Relaxed structures from a DFT study of a free-standing (101) film of 5 cation layers cut from tetragonal (P42/nmc) HfO2; indexed on a 3.6 × 3.6 × 5.2 Å cell, with 5 H2O taken up on each face per 45 Å² cell

They can include metastable forms, forms that only their symmetry keeps from distorting, and reference structures, such as a clean host or a free molecule. Many lattices were held, and may come from another functional. Learned potentials proposed many of the starting structures, and made any amorphous part.

A film (20 H, 20 Hf and 50 O atoms), relaxed in r2SCAN+rVV10:
90
Lattice="7.1306 0 0 3.5653 6.2695 0 0 0 34.7" pbc="T T F"
H 2.935 0.264 6.992
O 3.24 0.217 7.902
O 2.853 3.994 8.114
H 2.493 0.587 8.471
H 3.352 3.237 8.455
H 7.104 4.956 8.547
H 8.385 4.042 8.706
H 3.051 4.717 8.739
H 4.603 1.325 8.786
O 7.462 4.175 9.045
H 8.009 1.889 9.114
O 1.417 1.172 9.474
O 4.988 1.882 9.48
H 0.157 0.147 9.781
H 5.195 3.418 9.88
O 10.111 5.916 10.218
O 5.272 4.163 10.54
O 3.445 0.089 10.961
O 9.065 3.491 10.956
Hf 5.321 1.1 11.328
Hf 7.26 4.351 11.291
Hf 1.965 1.458 11.481
O 7.032 2.157 11.634
Hf 3.558 4.48 11.698
O 3.844 2.382 12.107
O 8.923 5.573 12.424
O 4.788 6.013 12.431
O 6.708 4.214 13.268
O 1.839 1.895 13.669
O 5.477 1.51 13.82
O 3.519 4.331 13.797
Hf 3.727 2.365 14.362
Hf 7.177 2.534 14.444
Hf 5.368 5.529 14.353
Hf 9.077 5.709 14.479
O 3.564 0.181 14.852
O 7.269 0.312 15.063
O 5.398 3.676 15.309
O 8.563 3.91 15.313
O 3.514 2.314 16.401
O 7.109 2.342 16.535
O 5.373 5.816 16.735
O 8.946 5.967 16.753
Hf 3.542 0.469 17.349
Hf 5.366 3.601 17.349
Hf 8.834 3.601 17.328
Hf 7.204 0.47 17.371
O 3.528 4.371 17.947
O 7.1 4.524 17.962
O 1.8 1.729 18.162
O 5.399 1.757 18.298
O 0.349 0.16 19.385
O 3.512 0.395 19.388
O 8.769 3.76 19.635
O 5.346 3.89 19.849
Hf 3.396 4.631 20.22
Hf 1.732 1.537 20.253
Hf 5.182 1.707 20.337
Hf 7.106 4.813 20.345
O 3.431 2.562 20.879
O 8.957 6.01 20.901
O 7.07 2.174 21.03
O 5.768 6.128 21.432
O 7.688 4.328 22.267
O 3.551 4.768 22.275
O 5.065 1.691 22.591
Hf 8.917 5.861 23
O 1.878 1.915 23.068
Hf 6.945 2.614 23.218
Hf 3.589 2.972 23.371
Hf 5.215 5.991 23.408
O 6.975 0.582 23.743
O 5.464 3.983 23.738
O 7.203 6.177 24.159
O 9.495 4.426 24.481
H 3.715 0.654 24.819
H 8.753 3.925 24.918
O 3.923 2.19 25.219
O 7.493 2.9 25.226
H 8.031 2.183 25.585
O 5.013 6.166 25.654
H 4.308 2.746 25.913
H 0.525 0.03 25.993
H 9.425 5.625 25.962
H 5.56 0.835 26.245
H 6.417 3.484 26.229
H 5.371 5.385 26.152
O 6.058 0.078 26.586
O 5.67 3.853 26.798
H 5.974 3.806 27.708

A film (20 H, 20 Hf and 50 O atoms), relaxed in r2SCAN+rVV10:
90
Lattice="7.1306 0 0 3.5653 6.2695 0 0 0 33.8" pbc="T T F"
H 9.433 5.5 6.981
H 4.666 4.981 7.391
O 5.533 5.407 7.46
O 9.693 4.828 7.62
H 5.378 6.179 8.055
H 6.603 4.521 8.238
H 8.182 4.227 8.309
H 9.803 5.315 8.479
H 4.223 1.62 8.755
H 8.066 1.916 8.825
O 7.329 4.061 8.77
O 1.426 1.167 9.192
O 5.005 1.89 9.246
H 0.172 0.223 9.579
H 5.126 3.34 9.684
O 10.116 5.964 9.981
O 5.241 4.147 10.3
O 9.057 3.513 10.632
O 3.448 0.093 10.686
Hf 7.234 4.345 10.997
Hf 5.31 1.099 11.121
Hf 1.952 1.469 11.187
O 7.028 2.162 11.351
Hf 3.539 4.483 11.428
O 3.808 2.386 11.84
O 8.899 5.556 12.17
O 4.771 6.029 12.158
O 6.678 4.208 12.986
O 1.82 1.919 13.394
O 5.467 1.512 13.517
O 3.511 4.337 13.532
Hf 3.709 2.365 14.085
Hf 5.358 5.529 14.07
Hf 7.164 2.543 14.173
Hf 9.068 5.712 14.217
O 3.553 0.189 14.562
O 7.261 0.323 14.792
O 5.382 3.672 15.042
O 8.534 3.923 15.049
O 3.468 2.317 16.122
O 7.097 2.347 16.275
O 5.371 5.821 16.467
O 8.937 5.985 16.478
Hf 3.538 0.483 17.092
Hf 7.204 0.472 17.095
Hf 5.367 3.617 17.081
Hf 8.83 3.595 17.06
O 3.519 4.386 17.669
O 7.099 4.532 17.699
O 1.789 1.73 17.908
O 5.351 1.766 18.019
O 0.318 0.18 19.119
O 3.491 0.396 19.132
O 8.77 3.759 19.371
O 5.331 3.896 19.563
Hf 3.389 4.643 19.938
Hf 1.721 1.537 20.009
Hf 5.174 1.706 20.059
Hf 7.096 4.804 20.085
O 3.432 2.568 20.634
O 8.935 6.011 20.63
O 7.048 2.191 20.752
O 5.748 6.113 21.163
O 7.686 4.318 22.003
O 3.53 4.783 21.99
O 5.063 1.675 22.327
O 1.854 1.912 22.748
Hf 8.907 5.854 22.725
Hf 6.928 2.61 22.967
Hf 3.58 2.972 23.034
Hf 5.203 5.995 23.15
O 5.442 3.988 23.426
O 6.956 0.571 23.51
O 7.193 6.173 23.866
O 9.503 4.391 24.202
H 3.701 0.672 24.511
H 8.752 3.872 24.614
O 3.937 2.152 24.892
O 7.49 2.908 24.95
H 7.975 2.157 25.317
O 5.077 6.236 25.387
H 9.517 5.574 25.538
H 3.865 2.667 25.697
H 4.203 6.222 25.832
H 5.672 0.776 25.915
H 5.76 5.739 25.953
H 7.025 4.129 26.107
O 9.544 6.206 26.29
O 6.823 4.885 26.708
H 7.666 5.351 26.819

A film (20 H, 20 Hf and 50 O atoms), relaxed in r2SCAN+rVV10:
90
Lattice="7.1306 0 0 3.5653 6.2695 0 0 0 35.2" pbc="T T F"
H 2.063 3.422 7.005
O 2.29 3.681 7.903
H 4.091 4.368 7.875
O 4.867 4.877 8.177
H 2.252 2.822 8.438
H 1.829 0.783 8.72
H 7.797 3.891 8.783
H 6.193 4.166 8.778
H 4.533 5.236 9.04
O 1.944 1.547 9.297
H 6.025 1.931 9.31
O 6.971 3.823 9.307
O 5.572 1.178 9.715
H 3.905 0.093 9.854
H 6.764 0.135 9.963
O 3.947 5.918 10.425
O 7.16 6.23 10.763
O 8.961 3.578 11.045
Hf 1.763 1.272 11.31
O 5.239 3.491 11.26
Hf 7.103 4.233 11.59
Hf 5.205 1.406 11.734
Hf 3.51 4.395 11.819
O 7.16 2.03 12.026
O 3.382 2.09 12.338
O 5.337 5.804 12.539
O 9.142 5.802 12.517
O 7.268 4.224 13.605
O 3.604 4.282 13.837
O 5.332 1.687 13.974
O 1.712 1.562 14.25
Hf 8.903 5.569 14.574
Hf 5.282 5.673 14.575
Hf 3.492 2.383 14.659
Hf 7.092 2.47 14.725
O 3.582 0.141 15.153
O 7.054 0.18 15.238
O 5.486 3.809 15.527
O 8.887 3.76 15.539
O 3.576 2.301 16.685
O 7.141 2.306 16.749
O 5.336 5.918 17.015
O 8.901 5.868 17.023
Hf 3.568 0.446 17.617
Hf 7.104 0.436 17.638
Hf 5.376 3.636 17.561
Hf 8.912 3.624 17.581
O 3.577 4.422 18.184
O 7.144 4.474 18.174
O 5.336 1.765 18.448
O 1.767 1.77 18.515
O 3.59 0.312 19.66
O 6.988 0.26 19.671
O 5.426 3.891 19.96
O 8.896 3.93 20.047
Hf 5.387 1.601 20.473
Hf 1.856 1.69 20.541
Hf 3.633 4.667 20.623
Hf 7.141 4.774 20.625
O 3.637 2.51 20.948
O 7.146 2.384 21.225
O 5.307 6.06 21.361
O 8.771 6.119 21.596
O 3.574 4.538 22.66
O 6.898 4.538 22.681
O 1.965 1.983 22.86
O 5.317 2.043 23.175
Hf 5.401 5.946 23.38
Hf 7.272 2.666 23.464
Hf 8.939 6.11 23.61
O 7.238 0.582 23.94
Hf 3.583 2.8 23.89
O 3.516 0.493 24.155
O 8.881 4.112 24.434
O 4.964 4.424 24.775
H 5.712 3.936 25.236
H 8.571 3.979 25.344
O 6.905 2.894 25.483
O 5.506 0.248 25.893
H 6.453 2.141 25.888
O 3.399 2.526 25.903
H 4.379 5.105 26.161
H 4.68 0.18 26.418
H 9.849 6.175 26.422
H 3.514 3.289 26.48
H 3.093 1.249 26.761
O 4.045 5.463 27.024
O 3.056 0.391 27.297
H 4.821 5.973 27.326
H 3.284 0.651 28.195

A film (20 H, 20 Hf and 50 O atoms), relaxed in r2SCAN+rVV10:
90
Lattice="7.1306 0 0 3.5653 6.2695 0 0 0 35.2" pbc="T T F"
H 9.781 6.076 6.988
O 10.129 6.059 7.883
O 6.209 3.638 8.179
H 5.859 0.21 8.471
H 6.725 2.885 8.503
H 3.334 4.553 8.568
H 0.756 0.984 8.665
H 4.634 3.67 8.751
H 6.407 4.364 8.804
H 4.291 1.573 9.134
O 3.702 3.787 9.082
O 1.141 1.546 9.355
O 4.869 0.889 9.497
H 8.511 3.124 9.836
H 7.147 6.057 9.794
O 6.385 5.569 10.196
O 8.602 3.818 10.538
O 10.408 6.005 10.982
O 5.293 3.237 11.098
Hf 1.553 0.788 11.19
Hf 3.43 3.99 11.324
Hf 5.354 1.169 11.508
O 3.251 1.818 11.515
Hf 6.94 4.191 11.779
O 7.265 2.037 12.158
O 8.225 5.718 12.406
O 5.337 5.455 12.536
O 2.978 3.862 13.302
O 5.156 1.685 13.682
O 7.041 4.055 13.877
O 1.811 1.425 14.217
Hf 8.83 5.286 14.315
Hf 7.033 2.071 14.442
Hf 5.443 5.6 14.568
Hf 3.512 2.388 14.722
O 10.56 6.215 14.653
O 3.712 0.046 15.266
O 4.936 3.808 15.382
O 9.08 3.731 15.646
O 6.753 2.073 16.43
O 3.702 2.172 16.806
O 5.183 5.971 16.817
Hf 5.325 3.49 17.375
O 8.99 5.921 17.384
Hf 3.462 0.281 17.536
Hf 9.019 3.781 17.662
Hf 7.156 0.572 17.823
O 7.056 4.41 17.814
O 1.649 1.889 18.393
O 3.732 4.359 18.381
O 5.728 1.989 18.768
O 3.401 0.33 19.552
O 0.414 0.254 19.817
O 8.768 4.016 19.932
Hf 1.838 1.673 20.477
O 5.486 4.116 20.545
Hf 3.472 4.731 20.63
Hf 5.449 1.991 20.757
Hf 7.216 5.045 20.884
O 3.54 2.636 20.981
O 5.439 0.006 21.322
O 7.325 2.378 21.516
O 2.372 0.2 21.896
O 3.578 4.875 22.662
O 7.821 4.614 22.793
O 5.217 2.025 23.04
Hf 9.108 6.14 23.419
O 2.101 2.244 23.684
Hf 7.128 2.893 23.691
Hf 1.923 0.073 23.875
Hf 3.799 3.274 24.009
O 7.19 0.824 24.099
O 5.639 4.327 24.216
O 3.881 0.244 24.661
O 9.663 4.763 25.003
H 3.972 0.938 25.363
H 8.901 4.275 25.406
O 7.612 3.173 25.702
O 4.212 2.516 25.844
O 1.65 0.278 26.116
H 8.191 2.489 26.065
H 0.718 0.394 26.448
H 9.642 5.969 26.394
H 4.596 3.08 26.535
H 5.584 5.783 26.632
H 5.759 1.18 26.695
H 6.624 3.855 26.729
O 6.275 0.426 27.019
O 5.922 4.278 27.317
H 6.271 4.261 28.212
